Relaxed crystal structures

CsCaZrF7 (Cmcm), relaxed in r2SCAN:
{"group": "Cmcm", "cell": {"a": 6.886, "b": 11.401, "c": 8.632}, "sites": [["Cs", "4a", 0, 0, 0], ["Zr", "4c", 0, 0.3079, 0.25], ["Ca", "4c", 0, 0.6901, 0.25], ["F", "4c", 0, 0.4884, 0.25], ["F", "8g", 0.2933, 0.3558, 0.25], ["F", "8g", 0.1758, 0.1564, 0.25], ["F", "8f", 0, 0.301, 0.0146]]}

CsKZrF6 (F-43m), relaxed in r2SCAN:
{"group": "F-43m", "cell": {"a": 9.252}, "sites": [["Cs", "4a", 0, 0, 0], ["K", "4c", 0.25, 0.25, 0.25], ["Zr", "4d", 0.75, 0.75, 0.75], ["F", "24g", 0.532, 0.25, 0.25]]}

RbKZrF6 (R3), relaxed in r2SCAN:
{"group": "R3", "cell": {"a": 6.523, "c": 15.392}, "sites": [["Rb", "3a", 0, 0, 0.255], ["K", "3a", 0, 0, 0.5102], ["Zr", "3a", 0, 0, 0.0075], ["F", "9b", 0.1867, 0.2849, 0.084], ["F", "9b", 0.7904, 0.717, 0.933]]}

CsRbZrF6 (P63mc), relaxed in r2SCAN:
{"group": "P6_3mc", "cell": {"a": 6.398, "c": 9.812}, "sites": [["Cs", "2a", 0, 0, 0.49], ["Rb", "2b", "1/3", "2/3", 0.2542], ["Zr", "2b", "1/3", "2/3", 0.6507], ["F", "6c", 0.479, 0.521, 0.5271], ["F", "6c", 0.1775, 0.8225, 0.7555]]}

Cs2ZrCl6 (Fm-3m), relaxed in r2SCAN:
{"group": "Fm-3m", "cell": {"a": 10.51}, "sites": [["Cs", "8c", 0.25, 0.25, 0.25], ["Zr", "4a", 0, 0, 0], ["Cl", "24e", 0.2358, 0, 0]]}
